Relaxed surfaces of Ga2CoLi (Fm-3m)

Miller indices refer to the conventional cell with roughly a = 5.8 Å. A slab's termination, or an adsorbate's site, needn't be the most stable one. Unless it was free, the lattice is the bulk crystal's, which may come from another functional.

A (111) slab (8 Co, 16 Ga and 8 Li atoms), relaxed in r2SCAN+rVV10:
32
Lattice="4.0991 0 0 0 7.0998 0 0 0 27.4278" pbc="T T F"
Li 0 4.744 6.832
Ga 0 2.3 7.884
Ga 2.05 6.038 7.899
Co 2.05 3.608 8.672
Co 0 7.075 8.818
Ga 2.05 1.23 9.29
Ga 0 4.716 9.518
Li 0 2.323 10.386
Li 2.05 5.97 10.383
Ga 2.05 3.555 11.139
Ga 0 0 11.243
Co 2.05 1.198 12.063
Co 0 4.726 12.072
Ga 0 2.357 12.871
Ga 2.05 5.927 12.861
Li 2.05 3.558 13.666
Li 0 7.092 13.762
Ga 2.05 1.193 14.556
Ga 0 4.723 14.567
Co 0 2.352 15.365
Co 2.05 5.924 15.355
Ga 2.05 3.55 16.184
Ga 0 7.095 16.289
Li 2.05 1.227 17.042
Li 0 4.68 17.045
Ga 2.05 5.934 17.909
Ga 0 2.319 18.139
Co 2.05 3.574 18.61
Co 0 7.041 18.756
Ga 2.05 1.249 19.543
Ga 0 4.612 19.528
Li 2.05 5.906 20.596

A (111) slab (4 Co, 8 Ga and 4 Li atoms, net moment 1.1 μB), relaxed in r2SCAN+rVV10 with the first 6 atoms held:
16
Lattice="4.0991 0 0 -2.0495 3.5499 0 0 0 26.5862" pbc="T T F"
Co 0 2.367 11.201
Ga 0 0 12.031
Li 2.05 1.183 12.872
Ga 0 2.367 13.714
Co 0 0 14.543
Ga 2.05 1.183 15.373
Ga 0 0 7.081
Co 2.05 1.183 7.966
Ga 0 2.367 8.376
Li 0 0 9.546
Ga 2.05 1.183 10.381
Li 0 2.367 16.178
Ga 0 0 17.109
Co 2.05 1.183 17.879
Ga 0 2.367 18.655
Li 0 0 19.778

A (110) slab (10 Co, 20 Ga and 10 Li atoms), relaxed in r2SCAN+rVV10:
40
Lattice="7.0905 0 0 -2.3697 6.6926 0 0 0 22.2581" pbc="T T F"
Li 1.18 1.673 5.955
Li 3.541 5.019 5.955
Co 3.545 0 7.044
Ga 5.936 0.817 7.049
Ga 3.515 2.529 7.049
Co -1.185 3.346 7.044
Ga 1.206 4.164 7.049
Ga -1.215 5.875 7.049
Ga 2.297 0.884 8.952
Ga 0.063 2.463 8.952
Ga 4.657 4.23 8.952
Ga 2.424 5.809 8.952
Li 4.725 1.673 9.1
Li -0.005 5.019 9.1
Co 0 0 9.234
Co 2.36 3.346 9.234
Co 3.545 0 11.129
Ga 5.868 0.865 11.129
Li 1.18 1.673 11.129
Ga 3.583 2.481 11.129
Co -1.185 3.346 11.129
Ga 1.138 4.212 11.129
Li 3.541 5.019 11.129
Ga -1.147 5.827 11.129
Co 0 0 13.024
Co 2.36 3.346 13.024
Li 4.725 1.673 13.158
Li -0.005 5.019 13.158
Ga 2.297 0.884 13.306
Ga 0.063 2.463 13.306
Ga 4.657 4.23 13.306
Ga 2.424 5.809 13.306
Co 3.545 0 15.214
Ga 5.936 0.817 15.209
Ga 3.515 2.529 15.209
Co -1.185 3.346 15.214
Ga 1.206 4.164 15.209
Ga -1.215 5.875 15.209
Li 1.18 1.673 16.303
Li 3.541 5.019 16.303

A (331) slab (16 Co, 32 Ga and 16 Li atoms), relaxed in r2SCAN+rVV10:
64
Lattice="8.1981 0 0 2.0495 8.9263 0 0 0 24.6924" pbc="T T F"
Li 8.199 2.9 6.874
Li 2.063 5.783 7.291
Li 6.147 5.81 7.308
Ga 2.108 1.381 7.395
Ga 6.09 1.374 7.394
Co 2.057 8.922 7.722
Co 6.148 8.841 7.771
Ga 4.089 7.447 8.062
Ga 8.212 7.467 8.055
Ga 4.102 4.696 8.657
Ga 8.207 4.782 8.699
Co 2.011 3.302 9.039
Co 6.195 3.302 9.02
Ga 4.102 2 9.082
Ga 8.198 1.864 9.344
Li 2.106 0.464 9.735
Li 6.096 0.465 9.738
Ga 2.05 7.885 9.925
Ga 6.149 7.842 9.953
Ga 6.141 5.207 10.527
Co 4.091 6.585 10.517
Co 8.209 6.58 10.504
Ga 2.061 5.204 10.556
Li 4.103 3.73 10.972
Li 8.197 3.775 11
Ga 6.158 2.358 11.343
Ga 2.042 2.354 11.357
Co 4.104 0.962 11.642
Co 8.193 0.933 11.702
Ga 4.112 8.521 12.006
Ga 8.185 8.501 11.998
Li 2.054 7.061 12.335
Li 6.144 7.02 12.357
Ga 4.087 5.56 12.686
Ga 8.211 5.58 12.693
Co 6.154 4.221 12.99
Co 2.045 4.192 13.05
Ga 4.107 2.8 13.336
Ga 8.189 2.796 13.35
Li 2.046 1.424 13.721
Li 6.15 1.379 13.692
Ga 6.138 8.877 14.137
Co 4.107 7.495 14.175
Co 8.188 7.501 14.188
Ga 2.058 8.873 14.166
Ga 2.05 6.238 14.739
Ga 6.148 6.196 14.767
Li 4.043 4.69 14.958
Li 8.251 4.69 14.954
Ga 6.149 3.29 15.348
Ga 2.046 3.154 15.61
Co 4.138 1.852 15.655
Co 8.151 1.853 15.673
Ga 6.14 0.372 15.994
Ga 2.047 0.458 16.036
Ga 4.109 6.633 16.63
Ga 8.184 6.614 16.636
Co 2.05 5.239 16.92
Co 6.141 5.159 16.97
Ga 4.04 3.774 17.298
Ga 8.257 3.782 17.298
Li 2.051 8.269 17.383
Li 6.134 8.298 17.399
Li 6.148 2.254 17.816

A (210) slab (16 Co, 32 Ga and 16 Li atoms, net moment 0.6 μB), relaxed in r2SCAN+rVV10:
64
Lattice="7.0905 0 0 2.3697 10.583 0 0 0 24.432" pbc="T T F"
Ga 1.245 2.014 7.198
Li 5.942 2.965 7.177
Li 3.627 7.786 7.218
Ga 4.763 10.154 7.184
Li 6.607 6.516 7.417
Co 2.412 10.578 7.723
Co 4.288 5.143 7.992
Ga 3.524 2.95 8.246
Ga 4.761 0.587 8.25
Ga 8.316 8.436 8.312
Ga 2.068 5.961 8.413
Co 1.302 3.721 8.925
Co 6.007 9.066 8.901
Li 2.363 0.997 9.224
Ga 6.106 4.414 9.451
Ga 4.862 6.965 9.487
Ga 7.063 1.668 9.593
Ga 3.593 9.426 9.581
Li 8.315 10.056 10.235
Co 4.744 2.13 10.323
Li 3.561 4.772 10.263
Co 2.493 7.429 10.4
Ga 7.13 7.835 10.729
Ga 2.365 2.671 10.95
Ga 8.226 5.363 10.852
Ga 5.978 10.522 10.951
Li 7.063 3.234 11.539
Co 1.241 0.521 11.606
Co 5.864 5.842 11.598
Li 4.794 8.396 11.602
Ga 5.945 1.044 12.199
Ga 4.7 3.717 12.233
Ga 3.538 6.29 12.243
Ga 2.386 9.054 12.189
Co 2.314 4.24 12.826
Li 8.221 6.948 12.83
Co 7.151 9.502 12.834
Li 3.582 1.526 12.893
Ga 1.19 2.09 13.482
Ga 7.037 4.822 13.481
Ga 4.789 9.981 13.58
Ga 5.885 7.509 13.703
Co 3.431 7.915 14.032
Co 5.901 2.631 14.109
Li 4.7 5.288 14.197
Li 9.454 10.572 14.169
Ga 3.582 3.093 14.839
Ga 2.331 5.918 14.851
Ga 8.153 8.379 14.945
Ga 4.539 0.347 14.981
Li 1.191 3.764 15.208
Co 2.252 1.04 15.507
Co 7.007 6.278 15.531
Ga 3.857 9.383 16.019
Ga 4.699 6.908 16.12
Ga 7.121 1.811 16.186
Ga 5.884 4.174 16.182
Co 8.727 10.201 16.44
Co 3.513 4.766 16.709
Li 6.407 8.828 17.015
Ga 2.31 2.747 17.234
Ga 8.251 5.19 17.248
Li 2.297 7.558 17.214
Li 4.703 1.796 17.255
